Relaxed point defects in IrSiS (P21/c)

Each is one defect in a periodic cell, named by the atoms that it adds and removes. Nearby atoms may have rearranged, and its site needn't be the most stable one. Unless it was free, the lattice is the bulk crystal's, which may come from another functional.

Si in place of one Ir atom (Ir23S24Si25, charge -3), loosely relaxed in r2SCAN+rVV10:
72
Lattice="1.4458 0 11.0417 8.042 -5.8839 -5.5203 8.042 5.8839 -5.5203" pbc="T T T"
Si 14.856 -0.727 -10.145
S 13.332 0.66 -9.094
Ir 13.024 -0.025 -6.699
Si 15.257 0.825 -6.515
S 12.24 2.289 -6.332
S 9.736 3.524 -4.783
S 9.679 -2.301 -4.718
Si 6.659 -0.797 -4.541
Si 12.518 -0.78 -4.534
Ir 8.905 0.009 -4.37
Ir 14.724 0.016 -4.405
Ir 11.899 -2.928 -3.9
Ir 11.898 2.948 -3.943
Ir 6.099 2.985 -3.94
Si 8.303 2.165 -3.793
Si 8.126 -3.502 -3.574
S 11.086 0.642 -3.52
S 5.253 0.663 -3.513
S 14.365 -0.677 -2.068
S 8.632 -0.678 -1.97
Si 5.753 -2.225 -1.884
S 8.698 5.245 -1.916
Si 5.604 3.71 -1.773
Si 11.418 3.684 -1.763
Si 11.458 -2.189 -1.719
Ir 7.831 2.915 -1.622
Ir 7.938 -2.919 -1.356
Ir 16.558 -0.032 -1.33
Ir 4.991 -0.06 -1.168
Ir 10.787 -0.044 -1.133
Si 13.007 0.748 -1.044
Si 7.188 0.764 -1.021
S 9.987 2.262 -0.755
S 10.146 -3.609 -0.672
S 4.151 2.263 -0.748
S 7.514 3.605 0.736
S 13.4 -2.274 0.759
S 7.564 -2.256 0.902
Si 4.498 -0.789 0.992
Si 10.361 -0.767 1.042
Ir 12.578 0.029 1.134
Ir 6.725 0.034 1.155
Si 0.855 0.259 1.357
Ir 9.687 2.955 1.61
Si 6.084 -3.716 1.723
Ir 9.759 -2.912 1.654
Si 6.081 2.178 1.733
Si 11.92 2.171 1.724
Si 11.962 -3.711 1.79
S 8.886 -5.209 1.916
S 8.898 0.664 2.012
S 3.118 0.643 2.084
S 6.432 -0.675 3.512
S 12.285 -0.684 3.512
Si 9.228 -2.196 3.799
Si 9.24 3.73 3.759
Ir 5.573 -2.987 3.862
Ir 5.645 2.91 3.904
Ir 11.463 2.893 3.896
Ir 11.441 -2.998 3.967
Ir 2.817 -0.046 4.405
Ir 8.618 -0.029 4.366
Si 10.843 0.749 4.51
Si 5.023 0.758 4.512
S 7.749 -3.652 4.63
S 7.819 2.28 4.765
S 5.194 -2.283 6.209
Si 2.284 -0.775 6.544
Ir 4.515 0.025 6.686
Ir 7.376 -2.913 6.913
S 4.216 -0.659 9.069
Si 2.678 0.699 10.122

Si in place of one Ir atom (Ir23S24Si25, charge +2, atomic moments summing to 0.6 μB), relaxed in r2SCAN+rVV10:
72
Lattice="1.4458 0 11.0417 8.042 -5.8839 -5.5203 8.042 5.8839 -5.5203" pbc="T T T"
S 13.304 0.667 -8.996
Ir 13.005 -0.038 -6.651
Si 15.231 0.769 -6.535
S 12.198 2.275 -6.253
S 9.743 -2.254 -4.783
S 9.742 3.629 -4.769
Si 6.698 -0.765 -4.495
Si 12.537 -0.773 -4.487
Ir 8.934 0.041 -4.373
Ir 14.773 0.017 -4.372
Ir 6.083 -2.928 -3.9
Ir 11.911 -2.925 -3.899
Ir 6.062 2.953 -3.895
Ir 11.911 2.963 -3.897
Si 8.325 -3.592 -3.763
Si 8.291 2.176 -3.769
S 5.244 0.658 -3.5
S 11.103 0.66 -3.487
S 8.643 -0.667 -2.009
S 14.47 -0.672 -2.022
S 8.634 5.19 -1.993
Si 5.605 -2.177 -1.728
Si 11.444 -2.181 -1.729
Si 5.592 3.695 -1.721
Si 11.442 3.688 -1.717
Ir 7.845 -2.971 -1.598
Ir 7.829 2.916 -1.614
Ir 4.973 -0.03 -1.134
Ir 10.809 -0.034 -1.13
Ir 16.645 -0.044 -1.134
Si 7.207 0.759 -1.008
Si 13.035 0.765 -1.015
S 10.003 -3.616 -0.726
S 4.158 2.268 -0.732
S 10 2.264 -0.729
S 13.368 -2.288 0.74
S 7.538 3.6 0.749
S 7.538 -2.279 0.755
Si 4.54 -0.793 1.024
Si 10.336 -0.773 1.032
Si 16.019 -0.801 0.961
Ir 6.747 0.022 1.149
Ir 12.573 0.015 1.152
Si 1.01 0.074 1.184
Ir 9.705 -2.927 1.628
Ir 9.709 2.954 1.626
Si 6.097 -3.716 1.747
Si 11.933 -3.715 1.734
Si 6.107 2.17 1.746
Si 11.937 2.164 1.75
S 8.895 -5.23 2.025
S 3.127 0.635 2.048
S 8.908 0.66 2.034
S 6.444 -0.675 3.509
S 12.284 -0.676 3.505
Si 9.236 -2.174 3.787
Si 9.226 3.684 3.781
Ir 5.631 -2.975 3.915
Ir 11.469 -2.973 3.91
Ir 5.632 2.91 3.909
Ir 11.472 2.925 3.918
Ir 2.754 -0.041 4.38
Ir 8.61 -0.03 4.389
Si 5 0.754 4.491
Si 10.842 0.766 4.503
S 7.806 -3.616 4.792
S 7.797 2.26 4.787
S 5.344 -2.282 6.28
Si 2.293 -0.785 6.542
Ir 4.53 0.02 6.654
S 4.253 -0.675 9.027
Si 2.792 0.75 9.891

Si in place of one S atom (Ir24S23Si25, charge +2), loosely relaxed in r2SCAN+rVV10:
72
Lattice="1.4458 0 11.0417 8.042 -5.8839 -5.5203 8.042 5.8839 -5.5203" pbc="T T T"
Si 14.733 -0.776 -10.006
S 13.283 0.653 -8.997
Ir 13.005 -0.019 -6.638
Si 15.239 0.764 -6.512
S 12.192 2.286 -6.233
Si 9.944 -2.206 -4.876
S 9.739 3.609 -4.748
Si 6.656 -0.771 -4.484
Si 12.53 -0.742 -4.465
Ir 8.887 0.019 -4.359
Ir 14.768 0.031 -4.355
Ir 6.032 -2.922 -3.886
Ir 11.917 -2.914 -3.875
Ir 6.067 2.947 -3.891
Ir 11.896 2.978 -3.875
Si 8.181 -3.803 -3.694
Si 8.321 2.239 -3.742
S 5.239 0.66 -3.472
S 11.081 0.686 -3.475
S 8.643 -0.667 -1.998
S 14.483 -0.666 -1.992
S 8.641 5.217 -1.99
Si 5.584 -2.171 -1.717
Si 11.45 -2.158 -1.699
Si 5.589 3.717 -1.716
Si 11.438 3.715 -1.705
Ir 7.838 -2.953 -1.59
Ir 7.826 2.911 -1.571
Ir 4.953 -0.028 -1.109
Ir 10.804 -0.017 -1.12
Ir 16.647 -0.027 -1.117
Si 7.194 0.757 -0.992
Si 13.037 0.768 -1.005
S 9.996 -3.597 -0.73
S 4.087 2.294 -0.702
S 9.999 2.278 -0.709
S 7.525 -2.276 0.78
S 13.385 -2.261 0.773
S 7.538 3.619 0.77
Si 10.336 -0.76 1.046
Si 4.504 -0.763 1.059
Ir 0.892 0.025 1.149
Ir 6.736 0.022 1.164
Ir 12.572 0.035 1.161
Ir 9.707 -2.913 1.627
Ir 9.7 2.969 1.64
Si 11.929 -3.709 1.678
Si 6.089 -3.71 1.765
Si 6.133 2.173 1.77
Si 11.928 2.177 1.758
S 8.894 -5.213 2.041
S 3.076 0.674 2.053
S 8.902 0.665 2.051
S 6.436 -0.665 3.522
S 12.273 -0.647 3.527
Si 9.242 -2.182 3.84
Si 9.23 3.71 3.8
Ir 5.625 -2.965 3.926
Ir 11.474 -2.974 3.891
Ir 5.648 2.918 3.941
Ir 11.469 2.919 3.927
Ir 2.764 -0.026 4.406
Ir 8.591 -0.024 4.409
Si 5.001 0.764 4.52
Si 10.821 0.774 4.517
S 7.79 -3.614 4.8
S 7.799 2.273 4.797
S 5.315 -2.274 6.272
Si 2.291 -0.763 6.567
Ir 4.528 0.026 6.681
S 4.235 -0.671 9.037
Si 2.791 0.763 10.012

Si in place of one S atom (Ir24S23Si25, charge +4), loosely relaxed in r2SCAN+rVV10:
72
Lattice="1.4458 0 11.0417 8.042 -5.8839 -5.5203 8.042 5.8839 -5.5203" pbc="T T T"
Si 14.71 -0.8 -10.046
S 13.284 0.655 -9.018
Ir 13.029 0 -6.669
Si 15.273 0.748 -6.527
S 12.215 2.286 -6.26
S 9.757 3.569 -4.781
Si 12.517 -0.752 -4.516
Si 6.659 -0.742 -4.521
Ir 8.917 0.048 -4.418
Ir 14.773 0.03 -4.373
Ir 11.806 -2.924 -3.958
Ir 6.045 -2.907 -3.917
Ir 6.061 2.938 -3.911
Ir 11.909 2.97 -3.9
Si 8.036 -4.009 -3.699
Si 9.609 -2.119 -3.685
Si 8.314 2.233 -3.749
S 5.243 0.662 -3.486
S 11.103 0.694 -3.489
S 14.479 -0.656 -2.022
S 8.672 -0.62 -1.952
S 8.662 5.192 -2.003
Ir 7.935 -2.936 -1.651
Si 5.584 -2.163 -1.747
Si 11.461 -2.16 -1.662
Si 5.606 3.736 -1.742
Si 11.448 3.715 -1.73
Ir 7.839 2.924 -1.595
Ir 4.966 -0.026 -1.133
Ir 10.826 -0.008 -1.115
Ir 16.652 -0.032 -1.142
Si 7.141 0.825 -0.99
Si 13.059 0.782 -1.012
S 10.022 -3.615 -0.694
S 4.162 2.286 -0.713
S 10.01 2.287 -0.718
S 7.544 -2.276 0.736
S 7.531 3.618 0.749
S 13.368 -2.267 0.771
Si 4.497 -0.772 1.032
Si 10.345 -0.756 1.06
Ir 0.88 -0.042 1.129
Ir 6.726 0.024 1.138
Ir 12.578 0.036 1.153
Ir 9.706 2.967 1.62
Si 6.098 -3.713 1.748
Ir 9.702 -2.91 1.653
Si 6.124 2.181 1.749
Si 11.942 2.187 1.735
Si 11.923 -3.711 1.757
S 8.894 -5.216 2.035
S 3.052 0.644 2.015
S 8.896 0.672 2.027
S 6.444 -0.661 3.496
S 12.3 -0.665 3.549
Si 9.266 -2.17 3.826
Si 9.224 3.71 3.777
Ir 11.554 -2.988 3.929
Ir 5.643 -2.949 3.907
Ir 5.618 2.924 3.884
Ir 11.471 2.927 3.905
Ir 2.768 -0.023 4.39
Ir 8.6 -0.01 4.387
Si 10.826 0.785 4.449
Si 5.001 0.761 4.502
S 7.808 -3.601 4.781
S 7.77 2.281 4.778
S 5.323 -2.25 6.246
Si 2.296 -0.763 6.554
Ir 4.532 0.031 6.675
S 4.244 -0.676 9.023
Si 2.809 0.75 10.008

Si in place of one S atom (Ir24S23Si25, charge -2), loosely relaxed in r2SCAN+rVV10:
72
Lattice="1.4458 0 11.0417 8.042 -5.8839 -5.5203 8.042 5.8839 -5.5203" pbc="T T T"
Si 14.727 -0.753 -9.987
S 13.281 0.674 -8.997
Ir 12.99 -0.029 -6.636
Si 15.217 0.768 -6.512
S 12.187 2.276 -6.231
Si 9.77 -2.202 -4.806
S 9.735 3.632 -4.756
Si 6.727 -0.781 -4.468
Si 12.494 -0.776 -4.484
Ir 8.932 0.042 -4.365
Ir 14.755 0.027 -4.354
Ir 6.031 -2.917 -3.857
Ir 11.921 -2.923 -3.902
Ir 6.045 2.988 -3.865
Ir 11.903 2.974 -3.879
Si 8.309 -3.673 -3.757
Si 8.279 2.202 -3.756
S 5.254 0.665 -3.484
S 11.088 0.676 -3.483
S 8.622 -0.67 -2.012
S 14.473 -0.671 -1.996
S 8.627 5.228 -1.988
Si 11.434 -2.184 -1.767
Si 5.583 -2.178 -1.706
Si 5.582 3.707 -1.707
Si 11.441 3.71 -1.715
Ir 7.79 -2.977 -1.568
Ir 7.816 2.937 -1.584
Ir 4.957 -0.027 -1.115
Ir 10.803 -0.03 -1.13
Ir 16.643 -0.029 -1.116
Si 7.191 0.771 -1.004
Si 13.033 0.76 -1.006
S 9.999 -3.608 -0.73
S 4.152 2.277 -0.719
S 9.998 2.276 -0.722
S 13.38 -2.274 0.74
S 7.53 -2.281 0.784
S 7.538 3.609 0.777
Si 4.493 -0.756 1.049
Si 10.34 -0.777 1.034
Ir 0.858 0.019 1.177
Ir 6.734 0.029 1.161
Ir 12.565 0.027 1.156
Ir 9.712 -2.92 1.624
Ir 9.713 2.972 1.637
Si 11.954 -3.707 1.744
Si 6.09 -3.706 1.764
Si 6.103 2.174 1.768
Si 11.936 2.173 1.763
S 8.897 -5.217 2.041
S 3.052 0.686 2.033
S 8.904 0.659 2.041
S 6.437 -0.669 3.527
S 12.275 -0.677 3.51
Si 9.294 -2.193 3.846
Si 9.244 3.706 3.811
Ir 5.627 -2.973 3.931
Ir 11.49 -2.966 3.908
Ir 5.646 2.912 3.946
Ir 11.473 2.914 3.927
Ir 2.764 -0.027 4.397
Ir 8.614 -0.041 4.396
Si 4.999 0.769 4.516
Si 10.846 0.757 4.531
S 7.802 -3.609 4.805
S 7.821 2.27 4.807
S 5.33 -2.284 6.282
Si 2.298 -0.761 6.564
Ir 4.527 0.028 6.672
S 4.226 -0.656 9.054
Si 2.786 0.809 10.076

Si in place of one S atom (Ir24S23Si25, charge +1, atomic moments summing to 0.7 μB), loosely relaxed in r2SCAN+rVV10:
72
Lattice="1.4458 0 11.0417 8.042 -5.8839 -5.5203 8.042 5.8839 -5.5203" pbc="T T T"
Si 14.732 -0.766 -10
S 13.286 0.664 -9
Ir 12.998 -0.021 -6.641
Si 15.23 0.767 -6.515
S 12.189 2.284 -6.233
Si 9.864 -2.263 -4.806
S 9.736 3.605 -4.749
Si 6.679 -0.769 -4.479
Si 12.518 -0.754 -4.474
Ir 8.907 0.035 -4.374
Ir 14.763 0.03 -4.356
Ir 6.037 -2.92 -3.88
Ir 11.929 -2.914 -3.872
Ir 6.059 2.958 -3.887
Ir 11.899 2.975 -3.876
Si 8.255 -3.726 -3.738
Si 8.308 2.229 -3.736
S 5.245 0.661 -3.474
S 11.086 0.684 -3.479
S 8.634 -0.667 -2.009
S 14.478 -0.668 -1.994
S 8.633 5.221 -1.991
Si 5.585 -2.175 -1.716
Si 11.447 -2.162 -1.708
Si 5.584 3.716 -1.714
Si 11.44 3.713 -1.708
Ir 7.818 -2.961 -1.581
Ir 7.821 2.916 -1.571
Ir 4.951 -0.028 -1.11
Ir 10.802 -0.019 -1.126
Ir 16.645 -0.026 -1.119
Si 7.191 0.757 -0.995
Si 13.037 0.765 -1.003
S 9.993 -3.6 -0.733
S 4.094 2.301 -0.698
S 9.997 2.279 -0.712
S 7.528 -2.276 0.78
S 13.379 -2.266 0.774
S 7.536 3.616 0.774
Si 10.339 -0.761 1.041
Si 4.5 -0.761 1.056
Ir 0.88 0.019 1.159
Ir 6.737 0.021 1.166
Ir 12.571 0.036 1.161
Ir 9.709 -2.912 1.627
Ir 9.703 2.97 1.637
Si 11.925 -3.717 1.688
Si 6.092 -3.709 1.765
Si 6.129 2.171 1.771
Si 11.932 2.179 1.757
S 8.894 -5.214 2.041
S 3.067 0.673 2.046
S 8.903 0.663 2.047
S 6.437 -0.667 3.524
S 12.275 -0.654 3.517
Si 9.257 -2.18 3.842
Si 9.233 3.711 3.801
Ir 5.628 -2.968 3.929
Ir 11.485 -2.972 3.89
Ir 5.648 2.911 3.946
Ir 11.47 2.917 3.924
Ir 2.763 -0.028 4.401
Ir 8.597 -0.022 4.405
Si 4.999 0.761 4.519
Si 10.831 0.769 4.507
S 7.8 -3.611 4.802
S 7.803 2.275 4.797
S 5.324 -2.276 6.276
Si 2.292 -0.763 6.565
Ir 4.529 0.023 6.681
S 4.232 -0.669 9.043
Si 2.792 0.771 10.031

Si in place of one S atom (Ir24S23Si25, charge -1, atomic moments summing to 0.7 μB), loosely relaxed in r2SCAN+rVV10:
72
Lattice="1.4458 0 11.0417 8.042 -5.8839 -5.5203 8.042 5.8839 -5.5203" pbc="T T T"
Si 14.73 -0.757 -9.993
S 13.284 0.67 -9
Ir 12.993 -0.027 -6.64
Si 15.221 0.767 -6.512
S 12.185 2.278 -6.232
Si 9.791 -2.257 -4.799
S 9.732 3.617 -4.754
Si 6.707 -0.778 -4.472
Si 12.503 -0.769 -4.484
Ir 8.925 0.042 -4.376
Ir 14.757 0.028 -4.354
Ir 6.03 -2.919 -3.863
Ir 11.931 -2.916 -3.887
Ir 6.052 2.975 -3.877
Ir 11.902 2.974 -3.879
Si 8.299 -3.679 -3.746
Si 8.29 2.211 -3.746
S 5.252 0.663 -3.481
S 11.088 0.678 -3.482
S 8.624 -0.671 -2.013
S 14.476 -0.669 -1.996
S 8.628 5.226 -1.989
Si 5.58 -2.178 -1.708
Si 11.437 -2.176 -1.744
Si 5.584 3.708 -1.712
Si 11.442 3.712 -1.713
Ir 7.79 -2.974 -1.566
Ir 7.819 2.925 -1.579
Ir 4.953 -0.026 -1.114
Ir 10.802 -0.025 -1.129
Ir 16.645 -0.025 -1.118
Si 7.191 0.763 -1
Si 13.035 0.761 -1.005
S 9.995 -3.605 -0.729
S 4.136 2.29 -0.709
S 9.999 2.278 -0.718
S 7.531 -2.278 0.785
S 13.379 -2.272 0.756
S 7.536 3.611 0.776
Si 10.341 -0.771 1.037
Si 4.495 -0.758 1.051
Ir 0.866 0.018 1.173
Ir 6.735 0.025 1.164
Ir 12.567 0.03 1.158
Ir 9.712 -2.916 1.627
Ir 9.708 2.972 1.636
Si 11.943 -3.715 1.729
Si 6.092 -3.706 1.765
Si 6.112 2.171 1.77
Si 11.935 2.176 1.759
S 8.897 -5.214 2.041
S 3.057 0.681 2.036
S 8.903 0.661 2.042
S 6.437 -0.669 3.526
S 12.277 -0.665 3.508
Si 9.284 -2.183 3.846
Si 9.241 3.711 3.805
Ir 5.628 -2.971 3.93
Ir 11.493 -2.96 3.898
Ir 5.648 2.911 3.947
Ir 11.472 2.916 3.923
Ir 2.764 -0.027 4.397
Ir 8.605 -0.028 4.4
Si 4.999 0.766 4.517
Si 10.84 0.762 4.512
S 7.804 -3.607 4.806
S 7.813 2.276 4.801
S 5.329 -2.281 6.28
Si 2.296 -0.76 6.563
Ir 4.528 0.025 6.673
S 4.227 -0.658 9.05
Si 2.79 0.8 10.062

S in place of one Ir atom (Ir23S25Si24, charge +1), loosely relaxed in r2SCAN+rVV10:
72
Lattice="1.4458 0 11.0417 8.042 -5.8839 -5.5203 8.042 5.8839 -5.5203" pbc="T T T"
S 13.319 0.671 -8.995
Ir 13.029 -0.043 -6.645
Si 15.285 0.706 -6.525
S 12.222 2.253 -6.25
S 9.772 -2.286 -4.795
S 9.752 3.498 -4.761
Si 6.686 -0.753 -4.485
Si 12.549 -0.776 -4.486
Ir 8.922 -0.004 -4.352
Ir 14.76 0.02 -4.354
Ir 6.059 -2.919 -3.906
Ir 11.949 -2.932 -3.887
Ir 11.909 2.945 -3.882
Ir 6.095 2.953 -3.889
Si 8.29 -3.519 -3.806
Si 8.342 2.158 -3.753
S 11.106 0.644 -3.489
S 5.249 0.669 -3.478
S 8.657 -0.69 -2.004
S 14.472 -0.678 -2.023
S 8.647 5.176 -1.905
Si 5.609 -2.19 -1.713
Si 11.464 -2.186 -1.726
Si 5.622 3.686 -1.706
Si 11.428 3.695 -1.727
Ir 7.862 -3.01 -1.612
Ir 7.84 2.887 -1.582
Ir 4.969 -0.04 -1.114
Ir 10.822 -0.042 -1.127
Ir 16.599 0.003 -1.148
Si 7.207 0.74 -1.008
Si 13.036 0.775 -1.013
S 10.016 -3.625 -0.727
S 4.165 2.261 -0.726
S 10.01 2.252 -0.714
S 7.536 -2.293 0.737
S 13.395 -2.28 0.747
S 0.641 0.335 0.809
S 7.543 3.588 0.769
Si 10.346 -0.763 1.033
Si 16.029 -0.797 0.968
Si 4.483 -0.763 1.071
Ir 6.747 0.007 1.146
Ir 12.587 0.021 1.153
Ir 9.715 -2.916 1.612
Ir 9.708 2.951 1.643
Si 11.949 -3.7 1.717
Si 6.092 -3.717 1.75
Si 6.124 2.156 1.761
Si 11.94 2.166 1.759
S 8.908 -5.216 2.007
S 8.904 0.652 2.036
S 3.171 0.679 2.1
S 6.439 -0.671 3.513
S 12.302 -0.675 3.514
Si 9.239 -2.16 3.766
Si 9.242 3.688 3.804
Ir 5.626 -2.963 3.915
Ir 11.477 -2.961 3.89
Ir 5.651 2.913 3.926
Ir 11.463 2.885 3.936
Ir 2.767 -0.041 4.42
Ir 8.611 -0.033 4.393
Si 10.842 0.745 4.528
Si 4.99 0.758 4.489
S 7.778 -3.58 4.762
S 7.811 2.26 4.8
S 5.327 -2.271 6.275
Si 2.298 -0.796 6.547
Ir 4.534 0.027 6.675
S 4.234 -0.694 9.07
Si 2.758 0.781 9.757

S in place of one Ir atom (Ir23S25Si24, charge -1), loosely relaxed in r2SCAN+rVV10:
72
Lattice="1.4458 0 11.0417 8.042 -5.8839 -5.5203 8.042 5.8839 -5.5203" pbc="T T T"
S 13.343 0.649 -9.058
Ir 13.004 -0.037 -6.686
Si 15.249 0.732 -6.546
S 12.2 2.255 -6.276
S 9.754 -2.284 -4.778
S 9.745 3.527 -4.781
Si 12.515 -0.77 -4.518
Si 6.667 -0.748 -4.492
Ir 8.91 0.012 -4.366
Ir 14.71 0.03 -4.403
S 8.819 -5.463 -4.337
Ir 6.04 -2.909 -3.904
Ir 11.951 -2.932 -3.903
Ir 6.136 3.01 -3.927
Ir 11.903 2.95 -3.903
Si 8.281 -3.502 -3.761
Si 8.336 2.181 -3.774
S 5.244 0.699 -3.497
S 11.084 0.653 -3.503
S 14.342 -0.675 -2.067
S 8.63 -0.677 -2.018
S 8.632 5.176 -1.827
Si 5.581 -2.18 -1.733
Si 11.447 -2.19 -1.733
Si 5.614 3.704 -1.747
Si 11.424 3.688 -1.737
Ir 7.819 -2.973 -1.588
Ir 7.828 2.895 -1.589
Ir 16.528 -0.041 -1.363
Ir 4.961 -0.036 -1.123
Ir 10.783 -0.05 -1.131
Si 7.19 0.753 -1.028
Si 13.008 0.758 -1.039
S 10.008 -3.627 -0.745
S 9.993 2.25 -0.738
S 4.154 2.267 -0.745
S 7.542 -2.289 0.747
S 13.4 -2.273 0.756
S 7.525 3.59 0.764
Si 16.257 -0.708 0.854
Si 10.354 -0.774 1.034
Si 4.535 -0.781 1.053
Ir 6.785 0.01 1.123
Ir 12.583 0.023 1.132
Ir 9.714 -2.922 1.604
Ir 9.72 2.938 1.611
Si 6.077 -3.716 1.736
Si 11.946 2.167 1.746
Si 11.94 -3.707 1.751
Si 6.125 2.153 1.757
S 8.858 -5.215 1.903
S 8.922 0.647 2.037
S 3.364 0.658 2.143
S 6.445 -0.68 3.51
S 12.276 -0.687 3.495
Si 9.219 -2.191 3.77
Si 9.228 3.713 3.751
Ir 5.613 -2.974 3.903
Ir 11.436 -2.993 3.929
Ir 5.625 2.908 3.926
Ir 11.454 2.89 3.918
Ir 2.775 -0.052 4.426
Ir 8.604 -0.044 4.387
Si 4.987 0.749 4.482
Si 10.832 0.747 4.506
S 7.773 -3.639 4.723
S 7.811 2.274 4.772
S 5.325 -2.272 6.264
Si 2.282 -0.79 6.545
Ir 4.519 0.03 6.685
S 4.196 -0.651 9.114
Si 2.602 0.754 9.993

S in place of one Ir atom (Ir23S25Si24, charge -3), loosely relaxed in r2SCAN+rVV10:
72
Lattice="1.4458 0 11.0417 8.042 -5.8839 -5.5203 8.042 5.8839 -5.5203" pbc="T T T"
S 13.337 0.688 -9.095
Ir 13.015 -0.025 -6.692
Si 15.273 0.775 -6.506
S 12.24 2.286 -6.334
S 9.74 3.532 -4.796
S 9.694 -2.329 -4.709
Si 6.64 -0.769 -4.541
Si 12.504 -0.778 -4.534
Ir 8.901 -0.001 -4.361
Ir 14.691 0.012 -4.389
S 8.74 -5.405 -4.269
Ir 11.94 -2.935 -3.899
Ir 11.904 2.947 -3.946
Ir 6.14 3.023 -3.924
Si 8.335 2.174 -3.779
Si 8.074 -3.425 -3.597
S 11.075 0.646 -3.522
S 5.245 0.693 -3.516
S 14.351 -0.687 -2.064
S 8.648 -0.703 -1.981
Si 5.755 -2.232 -1.885
Si 11.401 3.681 -1.771
S 8.633 5.184 -1.775
Si 11.471 -2.201 -1.72
Si 5.617 3.713 -1.747
Ir 7.83 2.89 -1.594
Ir 7.948 -2.961 -1.366
Ir 16.534 -0.052 -1.373
Ir 5.007 -0.066 -1.166
Ir 10.789 -0.058 -1.13
Si 13.004 0.75 -1.051
Si 7.202 0.738 -1.03
S 10.151 -3.627 -0.684
S 9.987 2.244 -0.749
S 4.162 2.258 -0.744
S 13.415 -2.269 0.767
S 7.508 3.584 0.759
S 7.579 -2.276 0.877
Si 16.268 -0.675 0.857
Si 4.542 -0.79 1.011
Si 10.372 -0.772 1.045
Ir 6.785 0.011 1.131
Ir 12.586 0.025 1.131
Ir 9.692 2.941 1.614
Si 6.076 -3.722 1.72
Ir 9.765 -2.916 1.652
Si 6.109 2.148 1.745
Si 11.923 2.169 1.724
Si 11.968 -3.704 1.789
S 8.871 -5.214 1.889
S 8.918 0.652 2.026
S 3.346 0.639 2.11
S 6.437 -0.683 3.517
S 12.286 -0.687 3.511
Si 9.223 -2.187 3.788
Si 9.24 3.712 3.755
Ir 5.566 -2.986 3.856
Ir 5.653 2.899 3.918
Ir 11.461 2.886 3.904
Ir 11.436 -2.997 3.977
Ir 2.799 -0.058 4.414
Ir 8.623 -0.025 4.368
Si 5 0.743 4.488
Si 10.844 0.747 4.516
S 7.738 -3.643 4.611
S 7.828 2.279 4.778
S 5.168 -2.276 6.198
Si 2.273 -0.787 6.539
Ir 4.501 0.032 6.694
Ir 7.357 -2.888 6.898
S 4.207 -0.655 9.125
Si 2.586 0.757 10.061

S in place of one Ir atom (Ir23S25Si24, charge -2, atomic moments summing to 0.8 μB), relaxed in r2SCAN+rVV10:
72
Lattice="1.4458 0 11.0417 8.042 -5.8839 -5.5203 8.042 5.8839 -5.5203" pbc="T T T"
S 13.34 0.665 -9.072
Ir 13.007 -0.034 -6.689
Si 15.258 0.749 -6.529
S 12.216 2.269 -6.302
S 9.743 3.53 -4.788
S 9.731 -2.305 -4.747
Si 6.658 -0.756 -4.514
Si 12.51 -0.774 -4.525
Ir 8.908 0.008 -4.365
Ir 14.702 0.021 -4.397
S 8.788 -5.442 -4.308
Ir 5.982 -2.897 -4.008
Ir 11.947 -2.932 -3.901
Ir 11.904 2.949 -3.924
Ir 6.138 3.017 -3.926
Si 8.336 2.179 -3.778
Si 8.205 -3.473 -3.697
S 5.246 0.699 -3.505
S 11.08 0.65 -3.512
S 14.345 -0.681 -2.064
S 8.636 -0.689 -2.004
Si 5.646 -2.199 -1.794
Si 11.414 3.684 -1.754
S 8.632 5.178 -1.803
Si 11.459 -2.196 -1.725
Si 5.616 3.706 -1.747
Ir 7.829 2.891 -1.592
Ir 7.874 -2.969 -1.488
Ir 16.53 -0.046 -1.368
Ir 10.786 -0.054 -1.132
Ir 4.977 -0.048 -1.14
Si 7.194 0.746 -1.028
Si 13.006 0.754 -1.042
S 10.077 -3.625 -0.716
S 9.989 2.247 -0.746
S 4.157 2.263 -0.744
S 7.561 -2.283 0.806
S 13.408 -2.27 0.764
S 7.517 3.587 0.762
Si 16.262 -0.692 0.855
Si 4.537 -0.784 1.035
Si 10.362 -0.773 1.037
Ir 6.784 0.01 1.128
Ir 12.584 0.024 1.133
Ir 9.739 -2.919 1.626
Ir 9.707 2.941 1.611
Si 6.077 -3.718 1.729
Si 11.935 2.17 1.735
Si 11.954 -3.704 1.769
Si 6.118 2.151 1.753
S 8.865 -5.214 1.894
S 8.921 0.65 2.031
S 3.356 0.65 2.128
S 6.44 -0.682 3.514
S 12.279 -0.687 3.502
Si 9.22 -2.19 3.778
Si 9.233 3.713 3.752
Ir 5.59 -2.98 3.882
Ir 5.64 2.902 3.924
Ir 11.455 2.888 3.912
Ir 11.436 -2.995 3.952
Ir 2.787 -0.056 4.419
Ir 8.61 -0.035 4.378
Si 4.994 0.746 4.488
Si 10.836 0.746 4.51
S 7.755 -3.641 4.666
S 7.818 2.277 4.774
S 5.253 -2.274 6.237
Si 2.279 -0.788 6.54
Ir 4.512 0.032 6.691
S 4.199 -0.653 9.12
Si 2.595 0.754 10.02
